Relaxed structures from a DFT study of interstitial H near the interface of amorphous HfO2 on monolayer MoS2

They can include metastable forms and reference structures, such as a clean host or a free molecule. Learned potentials proposed many of the starting structures, and made any amorphous part.

A periodic cell (H9Hf46Mo16O96S32, charge -1), relaxed in HSE06+D3(BJ):
199
Lattice="12.6898 0 0 0 10.9897 0 0 0 19.6023" pbc="T T T"
S 7.632 1.409 1.548
S 1.305 6.893 1.546
S 7.628 6.9 1.536
S 10.822 6.887 1.526
S 2.894 9.66 1.546
S 12.417 9.659 1.522
S 1.297 1.406 1.56
S 4.457 1.411 1.563
S 10.821 1.418 1.575
S 2.877 4.147 1.581
S 6.042 4.15 1.555
S 9.237 4.14 1.557
S 12.411 4.143 1.559
S 4.449 6.913 1.578
S 6.045 9.659 1.566
S 9.23 9.678 1.559
Mo 2.876 0.491 3.1
Mo 6.051 0.492 3.097
Mo 9.22 0.505 3.094
Mo 12.405 0.479 3.091
Mo 1.295 3.231 3.114
Mo 4.468 3.237 3.106
Mo 7.636 3.241 3.083
Mo 10.822 3.248 3.108
Mo 2.881 5.985 3.104
Mo 6.051 5.988 3.086
Mo 9.222 5.989 3.066
Mo 12.406 5.983 3.081
Mo 1.303 8.73 3.068
Mo 4.469 8.741 3.102
Mo 7.632 8.73 3.073
Mo 10.833 8.727 3.051
S 1.277 1.387 4.631
S 4.466 1.401 4.639
S 7.63 1.416 4.631
S 10.806 1.404 4.637
S 2.889 4.155 4.649
S 6.06 4.162 4.627
S 9.218 4.172 4.623
S 12.405 4.172 4.641
S 1.297 6.908 4.626
S 4.474 6.905 4.638
S 7.643 6.907 4.612
S 10.803 6.903 4.59
S 2.873 9.641 4.624
S 6.064 9.646 4.636
S 9.236 9.622 4.575
S 12.412 9.621 4.594
H 9.039 10.152 6.684
O 2.513 2.031 7.111
H 9.077 3.426 7.148
H 11.19 7.34 7.079
O 11.901 10.684 7.267
O 12.099 7.466 7.358
O 4.421 9.689 7.445
O 9.162 10.818 7.362
O 12.155 2.536 7.496
H 6.344 5.433 7.494
Hf 10.746 1.225 7.591
O 1.651 4.748 7.643
O 6.752 6.309 7.582
O 3.665 6.672 7.697
O 1.876 9.722 7.739
O 5.347 3.91 7.805
O 9.019 2.823 7.902
Hf 3.142 0.383 7.996
O 5.164 1.097 8.149
Hf 3.643 4.802 8.315
Hf 1.202 2.821 8.391
O 11.026 5.026 8.364
Hf 12.643 9.259 8.355
O 7.486 9.036 8.508
Hf 0.137 5.805 8.594
Hf 3.268 8.34 8.621
Hf 6.576 2.581 8.676
Hf 5.826 10.245 8.871
O 1.281 7.56 9.03
O 7.459 0.695 9.252
O 1.467 1.029 9.313
Hf 7.186 7.121 9.278
O 9.078 6.424 9.448
O 10.669 8.851 9.369
Hf 9.043 10.087 9.4
O 10.466 0.723 9.467
O 3.007 3.245 9.583
O 7.502 4.329 9.57
Hf 9.623 4.415 9.621
O 5.275 8.077 9.598
O 3.751 10.339 9.677
O 0.582 4.247 9.9
O 3.708 5.525 10.224
O 0.438 9.77 10.273
O 5.939 2.53 10.539
O 12.243 6.562 10.466
O 11.118 3.191 10.611
O 3.003 8.178 10.789
O 8.449 8.543 10.842
Hf 10.227 7.369 10.91
O 5.933 10.537 10.884
O 8.563 2.652 11.073
O 6.486 6.211 11.074
Hf 1.173 0.559 11.237
H 3.075 0.896 11.217
Hf 0.889 8.021 11.161
Hf 4.596 6.977 11.313
O 8.879 10.935 11.319
Hf 10.302 1.574 11.352
O 10.289 5.363 11.37
Hf 7.118 1.076 11.469
Hf 2.944 3.978 11.469
Hf 6.844 4.162 11.561
Hf 12.218 4.668 11.65
Hf 4.026 10.228 11.7
O 1.51 5.376 12.01
O 1.568 2.437 12.082
O 11.628 8.297 12.112
O 12.031 0.77 12.238
O 4.891 4.243 12.313
O 2.015 10.133 12.384
O 5.163 8.615 12.498
Hf 8.256 9.314 12.755
O 8.188 4.695 13.05
O 9.272 7.41 12.987
O 1.479 7.848 13.039
O 4.595 0.54 13.054
O 6.846 2.455 13.072
O 3.762 6.527 13.185
O 9.805 1.698 13.333
O 7.224 10.926 13.257
O 12.224 3.618 13.424
O 9.949 9.832 13.531
O 2.795 3.981 13.697
O 12.184 6.172 13.678
Hf 1.784 6.065 13.998
Hf 11.054 7.955 14.037
Hf 1.265 2.63 14.139
Hf 11.172 0.348 14.152
O 6.021 5.983 14.223
Hf 8.533 3.027 14.299
Hf 5.021 7.781 14.326
Hf 5.891 0.887 14.445
Hf 4.64 4.482 14.448
Hf 8.055 6.306 14.401
O 7.184 8.333 14.389
Hf 1.601 9.436 14.35
O 12.258 9.586 14.542
O 1.673 0.535 14.607
O 3.532 9.086 14.864
O 4.797 2.512 15.148
O 10 6.206 15.148
Hf 11.553 4.796 15.189
O 0.925 4.548 15.321
O 12.435 1.753 15.361
O 1.344 7.534 15.381
O 10.175 3.285 15.495
O 7.822 4.559 15.524
O 3.401 5.785 15.503
O 7.527 1.813 15.565
O 5.695 10.292 15.671
O 10.182 0.541 15.831
O 9.968 8.727 15.895
O 2.253 2.578 16.101
O 5.226 7.81 16.371
O 11.994 6.513 16.474
O 7.845 6.969 16.495
O 5.291 4.52 16.615
Hf 7.047 8.921 16.581
O 1.638 9.677 16.635
Hf 1.272 0.715 16.685
Hf 3.873 9.501 16.851
Hf 11.224 2.087 17.046
Hf 4.228 2.446 17.093
Hf 10.189 7.132 17.122
O 11.845 4.066 17.173
Hf 0.832 7.719 17.25
O 8.07 10.523 17.194
O 3.331 0.527 17.285
Hf 1.228 3.97 17.289
Hf 7.199 5.089 17.333
O 12.073 0.129 17.42
Hf 10.268 10.191 17.364
Hf 7.746 1.563 17.518
Hf 3.796 5.974 17.453
O 3.047 7.907 17.815
O 5.796 1.565 17.927
O 1.637 5.906 17.863
O 11.643 8.468 17.943
O 0.561 2.198 18.009
O 3.249 3.979 18.052
O 9.742 1.285 18.207
O 7.804 3.45 18.155
O 9.176 5.667 18.228
O 5.633 9.457 18.151
O 9.027 8.527 18.299
O 5.663 6.102 18.534
H 5.818 10.339 18.497
H 9.548 4.869 18.609
H 5.822 6.917 19.015
H 8.941 8.384 19.241

A periodic cell (H9Hf46Mo16O96S32, charge -1), relaxed in HSE06+D3(BJ):
199
Lattice="12.6898 0 0 0 10.9897 0 0 0 19.6023" pbc="T T T"
S 7.658 1.319 1.529
S 6.07 4.062 1.536
S 9.27 4.056 1.535
S 12.446 4.056 1.544
S 1.339 6.809 1.542
S 7.66 6.815 1.524
S 10.856 6.802 1.514
S 2.923 9.572 1.546
S 12.453 9.567 1.518
S 1.33 1.317 1.552
S 4.485 1.321 1.553
S 10.854 1.325 1.557
S 2.906 4.059 1.574
S 4.475 6.826 1.569
S 6.073 9.564 1.558
S 9.261 9.58 1.553
Mo 10.866 8.637 3.044
Mo 2.907 0.404 3.098
Mo 6.08 0.405 3.085
Mo 9.247 0.415 3.074
Mo 12.436 0.39 3.082
Mo 1.324 3.142 3.105
Mo 4.5 3.148 3.094
Mo 7.668 3.154 3.061
Mo 10.852 3.16 3.088
Mo 2.912 5.897 3.099
Mo 6.084 5.899 3.069
Mo 9.255 5.901 3.051
Mo 12.438 5.896 3.07
Mo 1.335 8.642 3.07
Mo 7.662 8.639 3.069
Mo 4.498 8.651 3.098
S 1.307 1.299 4.625
S 4.498 1.317 4.632
S 7.662 1.332 4.612
S 10.829 1.315 4.614
S 2.923 4.065 4.642
S 6.097 4.073 4.609
S 9.25 4.081 4.603
S 12.43 4.084 4.623
S 1.326 6.816 4.622
S 4.513 6.812 4.622
S 7.675 6.812 4.6
S 10.835 6.812 4.582
S 9.268 9.536 4.563
S 12.44 9.536 4.59
S 2.905 9.555 4.63
S 6.093 9.561 4.63
H 9.068 10.081 6.655
H 11.234 7.396 7.036
O 2.438 1.939 7.17
H 8.964 3.435 7.172
O 12.079 2.536 7.305
O 11.932 10.615 7.266
O 9.174 10.757 7.328
O 12.127 7.461 7.383
Hf 10.768 1.137 7.535
H 6.323 5.422 7.455
O 3.585 6.652 7.462
O 1.551 4.741 7.591
O 6.732 6.293 7.566
O 5.335 3.902 7.773
O 4.302 9.746 7.837
O 8.873 2.849 7.934
O 1.919 9.727 7.984
O 5.163 1.079 8.235
Hf 3.583 4.789 8.171
Hf 3.1 0.463 8.303
Hf 1.068 2.817 8.299
O 11.039 4.912 8.442
Hf 12.685 9.242 8.441
O 7.556 8.947 8.493
Hf 0.081 5.793 8.585
Hf 6.579 2.64 8.692
Hf 3.272 8.14 8.663
Hf 5.986 10.208 8.804
O 1.283 7.486 9.069
O 7.497 0.662 9.202
O 1.04 1.111 9.302
Hf 7.175 6.996 9.318
O 10.492 0.688 9.422
O 9.104 6.394 9.447
O 10.704 8.821 9.395
Hf 9.104 10.028 9.387
O 3.002 3.229 9.458
O 7.405 4.439 9.634
O 5.259 7.979 9.573
Hf 9.54 4.36 9.692
O 0.724 4.249 10.007
O 3.527 5.704 9.973
O 3.152 0.16 10.297
O 12.162 6.532 10.431
O 0.456 9.67 10.377
O 5.944 2.53 10.558
O 11.166 3.201 10.61
O 5.784 10.54 10.722
O 3.04 8.268 10.815
O 8.453 8.527 10.841
O 8.62 2.617 10.879
Hf 10.208 7.338 10.94
Hf 1.168 0.501 11.195
O 6.49 6.246 11.173
Hf 0.892 7.875 11.211
Hf 10.335 1.565 11.296
Hf 2.688 4.065 11.268
O 8.911 10.91 11.286
Hf 7.134 1.015 11.352
O 10.248 5.336 11.42
Hf 4.562 6.839 11.361
Hf 6.68 4.154 11.702
Hf 12.166 4.702 11.664
Hf 4.037 10.156 11.81
O 1.752 2.331 12.048
O 4.643 4.555 11.997
O 1.458 5.627 11.951
O 11.64 8.25 12.119
O 12.062 0.754 12.2
O 5.217 8.574 12.432
O 2.103 10.288 12.509
Hf 8.295 9.314 12.751
O 7.016 2.299 12.932
O 4.557 0.618 12.983
O 8.239 4.721 13.016
O 9.297 7.423 12.991
O 1.49 7.951 13.078
O 7.099 10.829 13.109
O 9.839 1.75 13.268
O 3.757 6.623 13.282
O 12.328 3.632 13.373
O 9.976 9.875 13.519
H 6.202 4.03 13.642
O 2.722 4.105 13.589
O 12.187 6.198 13.693
Hf 1.778 6.135 14.033
Hf 11.192 0.414 14.134
Hf 1.339 2.653 14.126
Hf 11.067 8.001 14.055
Hf 8.544 3.082 14.252
Hf 4.612 4.582 14.339
O 6.009 6.132 14.287
Hf 5.087 7.919 14.339
Hf 5.904 0.943 14.365
Hf 8.059 6.329 14.392
O 7.248 8.394 14.403
Hf 1.605 9.514 14.399
O 12.26 9.651 14.54
O 1.713 0.594 14.668
O 3.542 9.157 14.873
O 4.745 2.546 15.05
Hf 11.562 4.845 15.204
O 10.015 6.265 15.155
O 12.457 1.807 15.339
O 0.921 4.603 15.331
O 10.2 3.32 15.436
O 1.319 7.596 15.411
O 7.51 1.861 15.497
O 7.887 4.609 15.519
O 3.342 5.819 15.562
O 5.74 10.328 15.572
O 10.19 0.597 15.805
O 9.976 8.78 15.889
O 2.267 2.653 16.09
O 5.251 7.902 16.397
O 11.987 6.555 16.505
O 7.857 7.014 16.493
O 5.298 4.533 16.587
Hf 7.078 8.981 16.579
Hf 1.3 0.779 16.711
O 1.637 9.732 16.671
Hf 3.88 9.555 16.868
Hf 11.239 2.133 17.024
Hf 4.257 2.536 17.019
Hf 10.171 7.179 17.124
O 11.836 4.109 17.171
O 8.092 10.601 17.156
O 3.351 0.59 17.272
Hf 1.236 4.035 17.289
Hf 7.194 5.13 17.303
Hf 0.822 7.77 17.28
Hf 10.272 10.247 17.344
O 12.076 0.188 17.415
Hf 7.756 1.629 17.457
Hf 3.787 6.015 17.459
O 3.053 7.96 17.828
O 5.811 1.61 17.862
O 1.622 5.961 17.905
O 0.574 2.262 18.009
O 3.253 4.028 18.046
O 11.619 8.525 17.956
O 7.807 3.499 18.137
O 5.644 9.63 18.116
O 9.746 1.353 18.179
O 9.17 5.716 18.238
O 8.979 8.592 18.263
H 5.799 10.552 18.37
O 5.678 6.133 18.517
H 9.54 4.911 18.606
H 5.847 6.941 19.005
H 8.879 8.489 19.21

A periodic cell (H9Hf46Mo16O96S32, net moment 1 μB), relaxed in HSE06+D3(BJ):
199
Lattice="12.6898 0 0 0 10.9897 0 0 0 19.6023" pbc="T T T"
S 1.31 1.492 1.538
S 4.473 1.5 1.534
S 7.647 1.491 1.521
S 6.063 4.227 1.534
S 9.262 4.218 1.546
S 12.424 4.22 1.542
S 1.319 6.978 1.52
S 4.465 7.004 1.546
S 7.651 6.979 1.51
S 10.84 6.96 1.508
S 2.908 9.75 1.519
S 12.438 9.741 1.498
S 6.061 9.753 1.541
S 9.251 9.755 1.527
S 10.841 1.502 1.567
S 2.893 4.232 1.559
Mo 9.236 6.065 3.047
Mo 1.322 8.814 3.041
Mo 7.642 8.811 3.038
Mo 10.855 8.805 3.02
Mo 2.892 0.582 3.067
Mo 6.061 0.58 3.067
Mo 9.228 0.583 3.065
Mo 12.425 0.554 3.067
Mo 1.312 3.314 3.089
Mo 4.484 3.323 3.076
Mo 7.653 3.324 3.058
Mo 10.838 3.331 3.098
Mo 2.899 6.071 3.071
Mo 6.065 6.071 3.051
Mo 12.427 6.062 3.056
Mo 4.484 8.832 3.067
S 9.249 9.697 4.533
S 1.296 1.47 4.592
S 4.482 1.489 4.605
S 7.641 1.498 4.599
S 10.817 1.47 4.62
S 2.913 4.244 4.619
S 6.077 4.251 4.59
S 9.23 4.25 4.603
S 12.427 4.255 4.617
S 1.321 6.991 4.59
S 4.494 6.995 4.593
S 7.652 6.991 4.575
S 10.824 6.987 4.56
S 2.893 9.735 4.592
S 6.079 9.733 4.598
S 12.431 9.697 4.563
H 8.953 10.15 6.642
H 11.415 7.306 6.808
O 2.462 1.907 7.141
H 9.018 3.362 7.103
H 6.329 5.418 7.428
O 12.195 7.404 7.367
O 11.947 10.645 7.36
O 9.171 10.752 7.36
Hf 10.746 1.174 7.513
O 12.131 2.508 7.529
O 6.649 6.312 7.606
O 3.627 6.626 7.593
O 4.38 9.624 7.632
O 5.344 3.853 7.743
O 1.61 4.662 7.656
O 8.983 2.801 7.891
O 1.889 9.618 7.875
Hf 3.111 0.301 8.072
O 5.144 1.04 8.174
Hf 3.634 4.749 8.194
Hf 1.189 2.737 8.376
O 11.06 4.938 8.38
Hf 12.648 9.186 8.407
O 7.447 9.043 8.516
Hf 6.552 2.55 8.639
Hf 0.131 5.752 8.557
Hf 3.289 8.178 8.674
Hf 5.824 10.236 8.939
O 1.32 7.42 9.109
O 7.438 0.666 9.273
Hf 7.164 7.125 9.258
O 10.417 0.726 9.424
O 1.41 0.993 9.389
O 9.056 6.393 9.396
O 10.662 8.828 9.388
Hf 9.045 10.07 9.378
O 3.063 3.19 9.504
O 7.468 4.294 9.537
Hf 9.582 4.381 9.578
O 5.232 8.063 9.678
O 3.629 10.55 9.909
O 0.758 4.166 10.077
O 3.603 5.565 10.078
O 12.141 6.481 10.393
O 0.47 9.612 10.356
O 5.93 2.507 10.529
O 11.128 3.198 10.582
O 8.422 8.524 10.829
Hf 10.173 7.34 10.89
O 3.051 8.113 10.909
O 8.563 2.656 11.042
O 6.54 6.185 11.04
O 5.917 10.517 10.958
Hf 1.062 0.418 11.248
Hf 0.877 7.787 11.193
Hf 10.283 1.574 11.289
Hf 2.676 4.015 11.278
O 8.868 10.918 11.316
Hf 7.131 1.077 11.443
O 10.201 5.328 11.37
Hf 4.617 6.706 11.399
Hf 6.823 4.15 11.519
Hf 12.127 4.689 11.654
Hf 4.087 9.863 11.689
O 1.432 5.604 11.953
O 1.79 2.218 12.068
O 11.616 8.195 12.093
O 12 0.723 12.167
O 4.832 4.483 12.161
O 2.191 10.281 12.408
O 5.317 8.438 12.465
Hf 8.207 9.287 12.739
O 6.795 2.446 13.048
O 8.155 4.679 13.035
O 9.238 7.403 12.979
O 4.431 0.414 13.136
O 1.476 7.938 13.065
O 7.121 10.908 13.229
O 9.785 1.694 13.279
O 12.311 3.581 13.339
O 3.73 6.558 13.275
H 3.565 0.633 13.519
O 9.911 9.814 13.505
O 2.722 4.055 13.558
O 12.166 6.158 13.676
Hf 1.743 6.099 14.013
Hf 11.024 7.967 14.026
Hf 11.12 0.35 14.135
Hf 1.309 2.618 14.113
O 6.01 5.965 14.21
Hf 8.532 3.043 14.268
Hf 4.572 4.519 14.387
Hf 8.053 6.293 14.403
Hf 5.061 7.777 14.371
O 7.194 8.328 14.422
Hf 1.611 9.459 14.385
Hf 5.971 0.901 14.528
O 12.261 9.624 14.463
O 1.806 0.561 14.597
O 3.561 9.09 14.845
O 4.738 2.492 15.028
O 10.004 6.217 15.137
Hf 11.552 4.805 15.202
O 12.461 1.703 15.296
O 0.913 4.555 15.302
O 10.203 3.273 15.413
O 1.312 7.551 15.395
O 7.844 4.542 15.512
O 3.349 5.732 15.521
O 7.538 1.801 15.55
O 5.717 10.29 15.679
O 10.171 0.534 15.81
O 9.989 8.724 15.882
O 2.255 2.614 16.061
O 5.233 7.795 16.389
O 5.28 4.48 16.539
O 11.988 6.491 16.506
O 7.847 6.938 16.483
Hf 7.074 8.889 16.648
O 1.637 9.689 16.607
Hf 1.295 0.731 16.678
Hf 3.885 9.511 16.86
Hf 11.239 2.065 17.016
Hf 4.231 2.493 17.038
O 11.838 4.043 17.143
Hf 10.18 7.127 17.129
O 3.341 0.541 17.242
O 8.081 10.53 17.161
Hf 1.224 3.985 17.279
Hf 7.201 5.063 17.328
Hf 0.82 7.722 17.279
O 12.082 0.122 17.372
Hf 10.272 10.187 17.37
Hf 7.753 1.553 17.543
Hf 3.783 5.973 17.463
O 5.79 1.589 17.829
O 3.027 7.913 17.78
O 1.629 5.912 17.863
O 11.615 8.477 17.938
O 0.567 2.195 17.964
O 3.241 3.984 18.027
O 7.829 3.433 18.131
O 9.766 1.272 18.175
O 9.159 5.657 18.204
O 5.63 9.425 18.153
O 8.959 8.525 18.253
O 5.652 6.013 18.5
H 5.814 10.23 18.646
H 9.514 4.927 18.718
H 5.787 6.606 19.245
H 8.841 8.414 19.2

A periodic cell (H8Hf46Mo16O96S32), relaxed in r2SCAN+rVV10:
198
Lattice="12.6898 0 0 0 10.9897 0 0 0 19.6023" pbc="T T T"
S 1.359 1.48 1.54
S 4.513 1.485 1.544
S 7.684 1.48 1.516
S 10.883 1.489 1.546
S 6.099 4.218 1.531
S 9.298 4.203 1.531
S 12.472 4.21 1.538
S 1.367 6.964 1.528
S 7.684 6.966 1.503
S 10.883 6.95 1.491
S 2.953 9.734 1.53
S 6.099 9.735 1.544
S 12.484 9.727 1.492
S 9.293 9.751 1.51
S 2.937 4.222 1.571
S 4.502 6.989 1.56
Mo 10.891 8.795 3.031
Mo 12.461 0.548 3.084
Mo 2.934 0.565 3.104
Mo 6.108 0.567 3.095
Mo 9.277 0.572 3.077
Mo 1.353 3.302 3.119
Mo 4.529 3.309 3.11
Mo 7.696 3.311 3.076
Mo 10.88 3.314 3.107
Mo 2.942 6.058 3.114
Mo 6.11 6.06 3.08
Mo 9.281 6.056 3.054
Mo 12.464 6.053 3.078
Mo 1.363 8.801 3.071
Mo 4.528 8.815 3.105
Mo 7.694 8.802 3.056
S 1.328 1.455 4.648
S 7.693 1.485 4.645
S 6.126 4.237 4.643
S 9.276 4.242 4.638
S 7.705 6.981 4.619
S 10.856 6.976 4.596
S 9.297 9.69 4.572
S 12.462 9.688 4.606
S 4.526 1.474 4.664
S 10.855 1.462 4.656
S 2.953 4.225 4.681
S 12.457 4.242 4.664
S 1.352 6.978 4.651
S 4.542 6.979 4.658
S 2.932 9.717 4.654
S 6.131 9.718 4.653
H 8.893 10.135 6.709
H 11.225 7.296 7.06
O 2.486 1.908 7.163
H 9.056 3.361 7.154
O 12.123 7.394 7.402
O 11.947 10.625 7.353
O 9.163 10.77 7.38
O 12.147 2.49 7.512
H 6.33 5.387 7.452
Hf 10.751 1.158 7.583
O 1.611 4.641 7.638
O 6.676 6.288 7.58
O 3.627 6.598 7.56
O 4.377 9.613 7.635
O 5.346 3.837 7.737
O 8.997 2.774 7.927
O 1.898 9.632 7.912
Hf 3.135 0.308 8.128
O 5.178 1.028 8.131
Hf 3.632 4.724 8.204
Hf 1.187 2.725 8.409
O 11.04 4.912 8.368
Hf 12.644 9.174 8.434
O 7.466 9.012 8.49
Hf 0.126 5.719 8.572
Hf 6.562 2.527 8.659
Hf 3.294 8.151 8.665
Hf 5.849 10.212 8.937
O 1.315 7.405 9.069
O 7.443 0.666 9.276
Hf 7.169 7.091 9.262
O 1.419 0.975 9.415
O 9.076 6.385 9.395
O 10.665 8.829 9.394
Hf 9.031 10.059 9.416
O 10.45 0.694 9.471
O 3.066 3.169 9.53
O 7.458 4.306 9.547
Hf 9.578 4.372 9.602
O 5.238 8.012 9.635
O 3.762 10.632 9.949
O 0.726 4.168 10.038
O 3.601 5.566 10.069
O 12.144 6.474 10.399
O 0.467 9.608 10.374
O 5.897 2.49 10.53
O 11.116 3.173 10.59
O 8.426 8.509 10.819
Hf 10.176 7.335 10.911
O 3.036 8.134 10.864
O 6.104 10.326 10.952
O 8.523 2.637 11.064
O 6.524 6.191 11.065
Hf 0.9 7.78 11.179
Hf 1.049 0.423 11.289
Hf 10.246 1.567 11.334
Hf 2.737 4.007 11.321
O 8.85 10.923 11.329
O 10.206 5.315 11.387
Hf 4.593 6.768 11.37
Hf 7.054 1.052 11.497
Hf 6.804 4.146 11.534
Hf 12.134 4.666 11.656
Hf 4.164 10.01 11.781
O 1.442 5.574 11.948
O 1.737 2.251 12.065
O 11.614 8.196 12.104
O 11.982 0.707 12.208
O 4.79 4.441 12.159
O 2.205 10.305 12.431
O 5.285 8.458 12.496
Hf 8.179 9.299 12.732
O 4.712 0.565 12.873
O 8.155 4.69 13.032
O 9.224 7.399 12.976
O 6.772 2.502 13.064
O 1.46 7.942 13.058
O 3.697 6.556 13.241
O 9.789 1.711 13.322
O 7.269 10.967 13.329
O 12.282 3.576 13.365
O 9.909 9.804 13.501
O 2.709 4.041 13.596
O 12.162 6.149 13.665
Hf 1.731 6.096 14.01
Hf 11.015 7.955 14.029
Hf 1.292 2.599 14.129
Hf 11.101 0.332 14.168
O 5.989 5.943 14.199
Hf 8.493 3.036 14.283
Hf 4.566 4.487 14.391
Hf 8.031 6.297 14.389
Hf 5.011 7.743 14.375
O 7.16 8.327 14.417
Hf 1.599 9.477 14.376
Hf 5.861 0.895 14.451
O 12.237 9.595 14.521
O 1.696 0.555 14.633
O 3.543 9.109 14.837
O 4.706 2.51 15.073
O 9.977 6.205 15.132
Hf 11.531 4.796 15.194
O 12.413 1.743 15.34
O 0.899 4.566 15.321
O 1.345 7.551 15.395
O 10.159 3.282 15.468
O 7.818 4.551 15.52
O 3.366 5.759 15.509
O 7.469 1.828 15.551
O 5.668 10.3 15.667
O 10.125 0.544 15.834
O 9.905 8.744 15.896
O 2.229 2.608 16.091
O 11.968 6.545 16.442
O 5.216 7.79 16.397
O 7.825 6.947 16.485
O 5.268 4.487 16.584
Hf 7.06 8.909 16.596
O 1.615 9.692 16.627
Hf 1.248 0.732 16.702
Hf 3.868 9.529 16.855
Hf 11.195 2.097 17.038
Hf 4.21 2.489 17.067
Hf 10.147 7.134 17.11
O 11.808 4.09 17.171
O 8.042 10.543 17.194
O 3.313 0.545 17.274
Hf 1.2 3.995 17.291
Hf 7.172 5.078 17.326
Hf 0.799 7.74 17.261
O 12.043 0.129 17.403
Hf 10.226 10.196 17.389
Hf 7.715 1.573 17.51
Hf 3.773 5.99 17.457
O 3.027 7.926 17.803
O 5.764 1.584 17.898
O 1.599 5.93 17.866
O 11.584 8.481 17.948
O 0.525 2.216 18.004
O 3.222 3.998 18.053
O 5.619 9.456 18.147
O 9.723 1.296 18.206
O 7.795 3.452 18.161
O 9.151 5.668 18.218
O 8.928 8.518 18.271
O 5.64 6.082 18.523
H 5.815 10.327 18.527
H 9.531 4.881 18.626
H 5.803 6.894 19.019
H 8.793 8.319 19.203
